Relaxed structures: Pn-3m Cu2O(111) on I4/m Ba2CaWO6(101)

2 cells of Cu2O(111) on 2 of Ba2CaWO6(101), with [10-1] along [1-1-1]; the film is strained by −1.2% and −1.2% in the plane and +2.1% along its normal. The learned potential PET-MAD placed the film on the substrate, for up to three pairs of terminations. DFT then relaxed up to 6 Å on each side of the interface, with the rest of the substrate held and the rest of the film rigid, and the same atoms of each slab alone.

The interface (16 Ba, 8 Ca, 72 Cu, 84 O and 8 W atoms), relaxed in r2SCAN+rVV10:
188
Lattice="2.9624 5.1322 0 -8.8871 5.1322 0 0 0 56" pbc="T T F"
Ca -2.919 1.754 7.537
O -1.496 3.023 8.462
O 1.183 2.422 8.622
O 0.345 5.072 8.575
O -1.655 7.59 8.587
O -5.774 4.977 8.691
Ba -8.71 5.051 8.689
Ba -3.119 5.246 8.806
O -4.398 7.852 8.752
W 0.031 3.427 9.622
W -5.933 3.435 9.682
O -0.244 1.865 10.743
O -4.449 4.07 10.824
O 1.444 4.055 10.778
O -1.266 4.375 10.777
Ba -5.905 6.843 10.85
O -7.19 4.331 10.872
O -3.021 6.987 10.873
Ba -0.035 6.853 11.013
Ca -0.007 0.009 12.143
Ca -2.955 5.131 12.162
Ba -5.925 3.426 13.35
Ba 0 3.426 13.35
O -4.605 6.041 13.419
O 1.32 6.041 13.419
O -2.962 3.284 13.45
O -7.321 6.085 13.482
O -1.396 6.085 13.482
O -5.925 8.416 13.45
W -2.962 1.715 14.559
W -5.925 6.847 14.559
O -1.566 2.477 15.637
O -4.529 7.609 15.637
O -4.282 2.521 15.7
O -5.925 5.278 15.668
O 0 5.278 15.668
O -7.245 7.653 15.7
Ba 0 0.004 15.769
Ba -2.962 5.136 15.769
Ca -5.925 3.425 16.979
Ca 0 3.425 16.979
Ba -2.962 1.714 18.188
Ba -5.925 6.846 18.188
O 0 1.571 18.289
O -1.643 4.329 18.257
O -4.359 4.373 18.32
O 1.566 4.373 18.32
O -2.962 6.704 18.289
O -4.605 9.461 18.257
W 0 0.002 19.398
W -2.962 5.135 19.398
O -1.32 0.808 20.538
O -2.962 3.566 20.507
O -7.491 5.896 20.475
O -4.282 5.941 20.538
O -1.566 5.896 20.475
O -5.925 8.698 20.507
Ba -5.925 3.424 20.607
Ba 0 3.424 20.607
Ca -2.965 1.715 21.825
Ca -5.926 6.843 21.847
O -6.087 4.804 22.911
Ba -2.917 5.149 22.899
O -0.068 4.89 22.953
Ba -0.011 0.064 23.058
O -1.337 2.483 23.242
O 1.285 2.489 23.212
O -1.675 7.579 23.263
O -4.291 7.503 23.414
W -5.935 3.541 24.286
W -0.019 3.517 24.288
O -4.494 4.543 24.96
O 1.399 4.402 25.074
Ba -2.886 1.695 25.237
O -1.456 4.418 25.172
O -7.278 4.294 25.277
Ba -6.062 7.109 25.326
O 0.018 2.208 25.737
O -2.636 7.393 25.961
Ca -3.101 5.254 26.438
O -5.235 5.826 27.496
Cu 0.178 2.311 27.574
O 0.499 5.878 27.616
Cu -2.562 7.745 27.808
Cu -6.782 4.963 27.982
Cu 1.99 4.975 28.082
Cu -0.868 4.959 28.334
Cu -5.276 7.451 28.337
Cu -2.495 2.399 28.356
O -2.543 4.221 28.555
O -5.355 9.265 28.567
Cu -4.394 4.776 28.841
O 0.412 2.401 29.475
O -2.555 7.474 29.745
Cu 0.493 4.054 30.339
Cu -7.044 6.691 30.286
Cu -0.981 1.525 30.359
Cu -2.496 4.144 30.408
Cu -1.039 6.64 30.444
Cu -5.492 9.262 30.403
Cu -4.048 6.659 30.518
Cu -5.672 3.975 30.641
O -5.616 5.799 31.086
O 0.494 5.778 31.073
O -2.567 4.078 32.243
O -5.538 9.213 32.244
Cu -4.054 3.226 32.895
Cu -1.089 3.223 32.897
Cu -8.495 5.79 32.896
Cu -5.533 5.79 32.897
Cu -2.57 5.79 32.896
Cu 0.392 5.79 32.897
Cu -7.016 8.358 32.895
Cu -4.051 8.355 32.897
O 0.392 2.368 33.556
O -2.57 7.501 33.556
O -5.533 5.79 34.736
O 0.392 5.79 34.736
Cu -2.57 2.369 35.395
Cu 0.392 2.368 35.396
Cu -7.016 4.937 35.394
Cu -4.051 4.934 35.395
Cu -1.091 4.937 35.394
Cu 1.873 4.934 35.395
Cu -5.533 7.501 35.395
Cu -2.571 7.501 35.396
O -2.57 4.079 36.055
O -5.533 9.211 36.055
O 0.392 2.368 37.235
O -2.57 7.5 37.235
Cu -1.091 1.515 37.893
Cu -5.533 4.079 37.894
Cu -2.57 4.079 37.894
Cu 0.392 4.079 37.894
Cu -7.014 6.644 37.894
Cu -4.054 6.648 37.893
Cu -1.089 6.644 37.894
Cu -5.533 9.211 37.894
O -5.533 5.79 38.554
O 0.392 5.79 38.554
O -2.57 4.079 39.734
O -5.533 9.211 39.734
Cu -4.054 3.226 40.391
Cu -1.089 3.223 40.393
Cu -8.495 5.79 40.392
Cu -5.533 5.79 40.393
Cu -2.57 5.79 40.392
Cu 0.392 5.79 40.393
Cu -7.016 8.358 40.391
Cu -4.051 8.355 40.393
O 0.392 2.368 41.053
O -2.57 7.501 41.053
O -5.533 5.79 42.232
O 0.392 5.79 42.232
Cu -2.57 2.369 42.891
Cu 0.392 2.368 42.892
Cu -7.016 4.937 42.89
Cu -4.051 4.934 42.891
Cu -1.091 4.937 42.89
Cu 1.873 4.934 42.891
Cu -5.533 7.501 42.891
Cu -2.571 7.501 42.892
O -2.57 4.079 43.551
O -5.533 9.211 43.551
O 0.373 2.361 44.704
O -2.59 7.494 44.704
Cu -5.521 4.116 45.241
Cu 0.403 4.116 45.241
Cu -7.026 6.617 45.308
Cu -1.101 6.617 45.308
Cu -1.097 1.491 45.364
Cu -2.72 3.958 45.388
Cu -4.06 6.623 45.364
Cu -5.683 9.09 45.388
O -5.549 5.795 45.995
O 0.376 5.795 45.995
O -2.887 3.776 47.225
O -5.849 8.909 47.225
Cu -6.17 5.014 47.611
Cu -0.246 5.014 47.611
Cu 0.185 0.414 47.745
Cu -2.777 5.547 47.745
Cu -1.362 2.898 47.793
Cu -4.464 2.978 47.771
Cu 1.46 2.978 47.771
Cu -4.324 8.03 47.793
O 0.078 2.058 48.482
O -2.885 7.19 48.482

The strained slab of Pn-3m Cu2O(111) alone (72 Cu and 36 O atoms), relaxed in r2SCAN+rVV10:
108
Lattice="2.9624 5.1322 0 -8.8871 5.1322 0 0 0 34.56" pbc="T T F"
O -5.417 5.331 6.708
O 0.864 5.951 6.695
Cu -2.125 2.495 7.355
Cu -6.889 4.523 7.362
Cu -3.848 4.788 7.412
Cu 2.116 4.865 7.404
Cu -0.64 5.231 7.402
Cu -5.553 6.996 7.407
Cu 0.842 1.492 7.628
Cu -1.553 7.577 7.637
O -2.142 4.267 7.891
O -5.47 8.78 7.891
O 0.471 2.542 9.167
O -2.674 7.362 9.155
Cu -2.38 4.163 9.741
Cu -5.502 9.025 9.741
Cu 0.526 4.247 9.793
Cu -4.119 6.458 9.787
Cu -1.002 1.707 9.866
Cu -5.647 3.919 9.861
Cu -7.049 6.702 9.95
Cu -1.156 6.662 9.952
O -5.622 5.655 10.454
O 0.467 5.952 10.454
O -2.572 4.082 11.583
O -5.531 9.22 11.584
Cu -4.053 3.232 12.265
Cu -1.089 3.228 12.266
Cu -8.495 5.795 12.266
Cu -5.532 5.795 12.266
Cu -2.57 5.795 12.266
Cu 0.392 5.795 12.266
Cu -7.016 8.364 12.265
Cu -4.051 8.361 12.266
O 0.393 2.374 12.926
O -2.57 7.506 12.926
O -5.533 5.795 14.106
O 0.392 5.795 14.106
Cu -2.57 2.374 14.764
Cu 0.392 2.374 14.765
Cu -7.016 4.942 14.763
Cu -4.051 4.939 14.765
Cu -1.091 4.942 14.763
Cu 1.874 4.939 14.765
Cu -5.532 7.506 14.764
Cu -2.57 7.506 14.765
O -2.57 4.085 15.425
O -5.532 9.217 15.425
O 0.392 2.374 16.604
O -2.57 7.506 16.604
Cu -1.091 1.521 17.262
Cu -5.532 4.085 17.263
Cu -2.57 4.085 17.264
Cu 0.392 4.085 17.263
Cu -7.013 6.65 17.263
Cu -1.088 6.65 17.263
Cu -4.053 6.653 17.262
Cu -5.532 9.217 17.264
O -5.532 5.795 17.923
O 0.393 5.795 17.923
O -2.57 4.085 19.103
O -5.533 9.217 19.103
Cu -4.053 3.232 19.761
Cu -1.089 3.228 19.762
Cu -8.495 5.795 19.762
Cu -5.532 5.795 19.762
Cu -2.57 5.795 19.762
Cu 0.392 5.795 19.762
Cu -7.016 8.364 19.761
Cu -4.051 8.361 19.762
O 0.393 2.374 20.422
O -2.57 7.506 20.422
O -5.533 5.795 21.602
O 0.392 5.795 21.602
Cu -2.57 2.374 22.26
Cu 0.392 2.374 22.261
Cu -7.016 4.942 22.26
Cu -4.051 4.939 22.261
Cu -1.091 4.942 22.26
Cu 1.874 4.939 22.261
Cu -5.532 7.506 22.26
Cu -2.57 7.506 22.261
O -2.57 4.085 22.921
O -5.532 9.217 22.921
O 0.373 2.367 24.073
O -2.59 7.499 24.073
Cu -5.521 4.121 24.611
Cu 0.404 4.121 24.611
Cu -1.097 1.497 24.733
Cu -7.026 6.623 24.678
Cu -4.059 6.629 24.733
Cu -1.101 6.623 24.678
Cu -2.72 3.963 24.757
Cu -5.682 9.095 24.757
O -5.549 5.8 25.365
O 0.376 5.8 25.365
O -2.886 3.782 26.594
O -5.849 8.914 26.594
Cu -6.17 5.019 26.98
Cu -0.245 5.019 26.98
Cu 0.186 0.42 27.114
Cu -4.464 2.983 27.14
Cu 1.46 2.983 27.14
Cu -2.777 5.552 27.114
Cu -1.361 2.904 27.162
Cu -4.324 8.036 27.162
O 0.078 2.064 27.851
O -2.884 7.196 27.851
